Relaxed structures: Pnma NdScO3(001) on Fd-3m Si(100)

2 cells of NdScO3(001) on 6 of Si(100), with [010] along [011]; the film is strained by −0.6% and −4.0% in the plane and +2.1% along its normal. The learned potential PET-MAD placed the film on the substrate, for up to three pairs of terminations. DFT then relaxed up to 6 Å on each side of the interface, with the rest of the substrate held and the rest of the film rigid, and the same atoms of each slab alone.

The interface (12 H, 28 Nd, 84 O, 28 Sc and 102 Si atoms), relaxed in r2SCAN+rVV10:
254
Lattice="7.6806 0 0 0 11.5209 0 0 0 57.6" pbc="T T F"
H 1.923 1.66 6.961
H 5.763 1.66 6.961
H 1.923 5.5 6.961
H 5.763 5.5 6.961
H 1.923 9.34 6.961
H 5.763 9.34 6.961
H 1.915 3.691 8.111
H 5.755 3.691 8.111
H 1.915 7.531 8.111
H 5.755 7.531 8.111
H 1.915 11.371 8.111
H 5.755 11.371 8.111
Si 1.92 2.223 8.335
Si 5.76 2.223 8.335
Si 1.92 6.063 8.335
Si 5.76 6.063 8.335
Si 1.92 9.904 8.335
Si 5.76 9.904 8.335
Si 3.839 1.896 9.626
Si 7.679 1.896 9.626
Si 3.839 5.736 9.626
Si 7.679 5.736 9.626
Si 3.839 9.576 9.626
Si 7.679 9.576 9.626
Si 0 3.818 10.982
Si 3.841 3.818 10.982
Si 0 7.658 10.982
Si 3.841 7.658 10.982
Si 0 11.498 10.982
Si 3.841 11.498 10.982
Si 1.92 0.002 12.339
Si 5.76 0.002 12.339
Si 1.92 3.842 12.339
Si 5.76 3.842 12.339
Si 1.92 7.683 12.339
Si 5.76 7.683 12.339
Si 1.92 1.92 13.693
Si 5.76 1.92 13.693
Si 1.92 5.76 13.693
Si 5.76 5.76 13.693
Si 1.92 9.601 13.693
Si 5.76 9.601 13.693
Si 0 1.92 15.051
Si 3.84 1.92 15.051
Si 0 5.76 15.051
Si 3.84 5.76 15.051
Si 0 9.601 15.051
Si 3.84 9.601 15.051
Si 0 0 16.409
Si 3.84 0 16.409
Si 0 3.84 16.409
Si 3.84 3.84 16.409
Si 0 7.681 16.409
Si 3.84 7.681 16.409
Si 1.92 0 17.766
Si 5.76 0 17.766
Si 1.92 3.84 17.766
Si 5.76 3.84 17.766
Si 1.92 7.681 17.766
Si 5.76 7.681 17.766
Si 1.92 1.92 19.124
Si 5.76 1.92 19.124
Si 1.92 5.76 19.124
Si 5.76 5.76 19.124
Si 1.92 9.601 19.124
Si 5.76 9.601 19.124
Si 0 1.92 20.482
Si 3.84 1.92 20.482
Si 0 5.76 20.482
Si 3.84 5.76 20.482
Si 0 9.601 20.482
Si 3.84 9.601 20.482
Si 0 0 21.84
Si 3.84 0 21.84
Si 0 3.84 21.84
Si 3.84 3.84 21.84
Si 0 7.681 21.84
Si 3.84 7.681 21.84
Si 1.92 0 23.197
Si 5.76 0 23.197
Si 1.92 3.84 23.197
Si 5.76 3.84 23.197
Si 1.92 7.681 23.197
Si 5.76 7.681 23.197
Si 1.92 1.92 24.555
Si 5.76 1.92 24.555
Si 1.92 5.76 24.555
Si 5.76 5.76 24.555
Si 1.92 9.601 24.555
Si 5.76 9.601 24.555
Si 3.841 2.012 25.904
Si 3.84 5.663 25.926
Si 0 9.492 25.864
Si 3.84 9.645 25.86
Si 0 1.942 25.978
Si 0 5.727 25.99
Si 3.84 7.683 27.088
Si 7.678 11.402 27.136
Si 3.84 0.076 27.156
Si 0 7.674 27.359
Si 0.001 3.844 27.486
Si 3.841 3.806 27.48
Si 1.919 11.41 28.465
Si 5.759 11.411 28.47
Si 2.045 7.752 28.572
Si 5.636 7.752 28.572
Si 1.945 3.76 28.94
Si 5.737 3.762 28.939
Si 1.206 1.589 29.833
Si 6.471 1.593 29.838
Si 2.621 5.869 29.83
Si 5.06 5.871 29.832
Si 2.612 9.649 29.869
Si 5.066 9.647 29.871
O 1.815 1.067 31.387
O 5.865 1.07 31.394
O 2.119 6.348 31.434
O 5.558 6.354 31.437
Nd 7.679 10.845 31.755
O 7.676 8.422 31.891
O 7.676 3.416 31.966
Nd 3.842 11.161 32.306
Sc 1.941 8.355 32.361
Sc 5.733 8.36 32.376
Nd 7.678 5.76 32.501
Sc 1.793 2.746 32.551
Sc 5.886 2.74 32.572
Nd 3.843 5.293 32.707
O 3.841 2.974 32.872
O 3.834 8.732 32.987
O 1.543 10.246 33.478
O 6.133 10.251 33.474
O 1.665 4.529 33.699
O 6.016 4.533 33.699
O 1.496 7.371 34.101
O 6.161 7.378 34.126
O 1.59 1.791 34.27
O 6.075 1.792 34.302
O 3.839 0.15 34.588
O 3.839 6.003 34.818
Nd 7.675 8.87 35.176
Sc 1.884 11.466 35.181
Sc 5.788 11.455 35.206
Nd 0.002 3.141 35.309
Nd 3.832 8.343 35.324
Nd 3.833 2.496 35.353
Sc 1.912 5.727 35.351
Sc 5.761 5.711 35.372
O 0 5.464 35.933
O 0.001 11.205 35.887
O 5.36 9.728 36.387
O 2.341 9.787 36.428
O 2.362 4.036 36.501
O 5.318 3.986 36.47
O 2.31 1.171 36.944
O 2.31 6.931 36.944
O 5.345 1.076 37.007
O 5.345 6.836 37.007
O 7.678 2.611 37.501
O 7.678 8.372 37.501
Sc 1.933 2.822 38.132
Sc 5.772 2.822 38.131
Nd 3.823 5.438 38.076
Sc 1.933 8.583 38.132
Sc 5.772 8.583 38.131
Nd 3.823 11.199 38.076
Nd 0.039 0.207 38.187
Nd 0.039 5.968 38.187
O 3.865 3.027 38.76
O 3.865 8.788 38.76
O 1.551 4.473 39.321
O 6.195 4.573 39.258
O 1.551 10.233 39.321
O 6.195 10.334 39.258
O 1.554 1.593 39.785
O 6.197 1.69 39.846
O 1.554 7.353 39.785
O 6.197 7.45 39.846
O 3.865 0.143 40.346
O 3.865 5.903 40.346
Nd 0.04 3.087 40.919
Nd 0.04 8.848 40.919
Nd 3.825 2.557 41.03
Sc 1.93 5.703 40.975
Sc 5.771 5.703 40.976
Nd 3.825 8.318 41.03
Sc 1.93 11.463 40.975
Sc 5.771 11.464 40.976
O 7.676 5.492 41.605
O 7.676 11.253 41.605
O 5.35 3.953 42.098
O 5.35 9.713 42.098
O 2.311 4.05 42.163
O 2.311 9.811 42.163
O 2.31 1.171 42.632
O 2.31 6.931 42.632
O 5.345 1.076 42.694
O 5.345 6.836 42.694
O 7.678 2.611 43.189
O 7.678 8.372 43.189
Sc 1.933 2.822 43.819
Sc 5.772 2.822 43.818
Nd 3.823 5.438 43.764
Sc 1.933 8.583 43.819
Sc 5.772 8.583 43.818
Nd 3.823 11.199 43.764
Nd 0.039 0.207 43.875
Nd 0.039 5.968 43.875
O 3.865 3.027 44.448
O 3.865 8.788 44.448
O 6.195 4.573 44.946
O 6.195 10.334 44.946
O 1.551 4.473 45.009
O 1.551 10.233 45.009
O 1.519 1.614 45.485
O 6.208 1.67 45.518
O 1.519 7.374 45.485
O 6.208 7.431 45.518
O 3.865 0.146 46.092
O 3.865 5.907 46.092
Nd 3.865 2.567 46.722
Nd 0.036 3.027 46.718
Sc 1.954 5.709 46.704
Sc 5.782 5.72 46.685
Nd 3.865 8.328 46.722
Nd 0.036 8.787 46.718
Sc 1.954 11.47 46.704
Sc 5.782 11.48 46.685
O 0.025 5.436 47.284
O 0.025 11.196 47.284
O 5.471 3.948 47.79
O 2.296 3.971 47.835
O 2.296 9.731 47.835
O 5.471 9.708 47.79
O 2.232 1.238 48.332
O 5.488 1.223 48.339
O 2.232 6.998 48.332
O 5.488 6.984 48.339
O 0.022 2.612 49.532
O 0.022 8.373 49.532
Nd 0.016 0.159 49.567
Sc 2.028 3.094 49.595
Sc 5.697 3.088 49.572
Nd 0.016 5.92 49.567
Sc 5.697 8.849 49.572
Sc 2.028 8.855 49.595
Nd 3.855 0.167 49.797
Nd 3.855 5.928 49.797
O 3.864 2.484 50.273
O 3.864 8.244 50.273
O 1.864 4.889 50.481
O 5.845 4.881 50.459
O 1.864 10.65 50.481
O 5.845 10.642 50.459

The strained slab of Pnma NdScO3(001) alone (28 Nd, 84 O and 28 Sc atoms), relaxed in r2SCAN+rVV10:
140
Lattice="7.6806 0 0 0 11.5209 0 0 0 33.6" pbc="T T F"
O 2.004 0.659 7.411
O 5.693 0.667 7.427
O 2.004 6.42 7.411
O 5.694 6.428 7.427
O 0 3.075 7.53
O 0 8.836 7.53
Nd 0.007 5.335 7.976
Nd 0.007 11.097 7.977
Sc 1.832 2.466 8.254
Sc 5.85 2.472 8.277
Nd 3.849 5.359 8.29
Sc 1.832 8.227 8.254
Sc 5.85 8.232 8.277
Nd 3.849 11.119 8.29
O 3.842 2.972 8.384
O 3.842 8.732 8.384
O 1.593 4.364 9.475
O 6.096 4.375 9.471
O 1.593 10.124 9.475
O 6.096 10.135 9.471
O 1.551 1.67 10.038
O 1.551 7.43 10.038
O 6.086 1.687 10.079
O 6.086 7.447 10.079
O 3.837 0.174 10.471
O 3.837 5.934 10.471
Nd 3.828 2.519 11.119
Nd 7.676 3.083 11.08
Sc 5.769 5.645 11.115
Sc 1.901 5.655 11.091
Nd 3.828 8.279 11.119
Nd 7.676 8.844 11.08
Sc 1.901 11.415 11.091
Sc 5.769 11.405 11.115
O 0 5.414 11.739
O 0 11.174 11.738
O 5.31 3.932 12.265
O 2.372 3.984 12.298
O 2.372 9.744 12.298
O 5.31 9.693 12.265
O 5.346 1.018 12.829
O 2.31 1.113 12.767
O 5.346 6.779 12.829
O 2.31 6.873 12.767
O 7.679 2.554 13.323
O 7.679 8.314 13.323
Nd 3.824 5.381 13.898
Nd 3.824 11.141 13.898
Nd 0.04 0.15 14.01
Sc 1.933 2.764 13.954
Sc 5.773 2.765 13.953
Nd 0.04 5.91 14.01
Sc 1.933 8.525 13.954
Sc 5.773 8.525 13.953
O 3.866 2.969 14.583
O 3.866 8.73 14.583
O 1.552 4.415 15.144
O 6.196 4.515 15.081
O 1.552 10.176 15.144
O 6.196 10.276 15.081
O 1.555 1.535 15.607
O 1.555 7.296 15.607
O 6.198 1.632 15.669
O 6.198 7.393 15.669
O 3.866 0.085 16.168
O 3.866 5.846 16.168
Nd 0.041 3.03 16.742
Nd 0.041 8.79 16.742
Sc 1.931 5.645 16.797
Sc 5.772 5.645 16.798
Sc 1.931 11.406 16.797
Sc 5.772 11.406 16.798
Nd 3.826 2.499 16.852
Nd 3.826 8.26 16.852
O 7.677 5.434 17.427
O 7.677 11.195 17.427
O 5.351 3.895 17.92
O 5.351 9.655 17.92
O 2.312 3.993 17.985
O 2.312 9.753 17.985
O 5.346 1.018 18.517
O 2.31 1.113 18.454
O 5.346 6.779 18.517
O 2.31 6.873 18.454
O 7.679 2.554 19.011
O 7.679 8.314 19.011
Sc 1.933 2.764 19.642
Sc 5.773 2.765 19.64
Nd 3.824 5.381 19.586
Sc 1.933 8.525 19.642
Sc 5.773 8.525 19.64
Nd 3.824 11.141 19.586
Nd 0.04 0.15 19.697
Nd 0.04 5.91 19.697
O 3.866 2.969 20.27
O 3.866 8.73 20.27
O 1.552 4.415 20.831
O 6.196 4.515 20.768
O 1.552 10.176 20.831
O 6.196 10.276 20.768
O 1.52 1.556 21.307
O 6.208 1.612 21.34
O 1.52 7.316 21.307
O 6.208 7.373 21.34
O 3.866 0.089 21.914
O 3.866 5.849 21.914
Nd 3.866 2.51 22.544
Nd 0.037 2.969 22.54
Sc 1.955 5.652 22.527
Sc 5.782 5.662 22.508
Nd 3.866 8.27 22.544
Nd 0.037 8.73 22.54
Sc 1.955 11.412 22.527
Sc 5.782 11.422 22.508
O 0.026 5.378 23.106
O 0.026 11.138 23.106
O 5.472 3.89 23.613
O 5.472 9.65 23.613
O 2.297 3.913 23.657
O 2.297 9.674 23.657
O 2.233 1.18 24.154
O 5.489 1.166 24.162
O 2.233 6.941 24.154
O 5.489 6.926 24.162
Nd 0.017 0.102 25.389
O 0.023 2.554 25.354
Sc 2.029 3.037 25.418
Sc 5.698 3.031 25.394
Nd 0.017 5.862 25.389
O 0.023 8.315 25.354
Sc 2.029 8.797 25.418
Sc 5.698 8.791 25.394
Nd 3.856 0.109 25.619
Nd 3.856 5.87 25.619
O 3.865 2.426 26.095
O 3.865 8.187 26.095
O 1.865 4.831 26.303
O 5.846 4.824 26.282
O 1.865 10.592 26.303
O 5.846 10.584 26.282
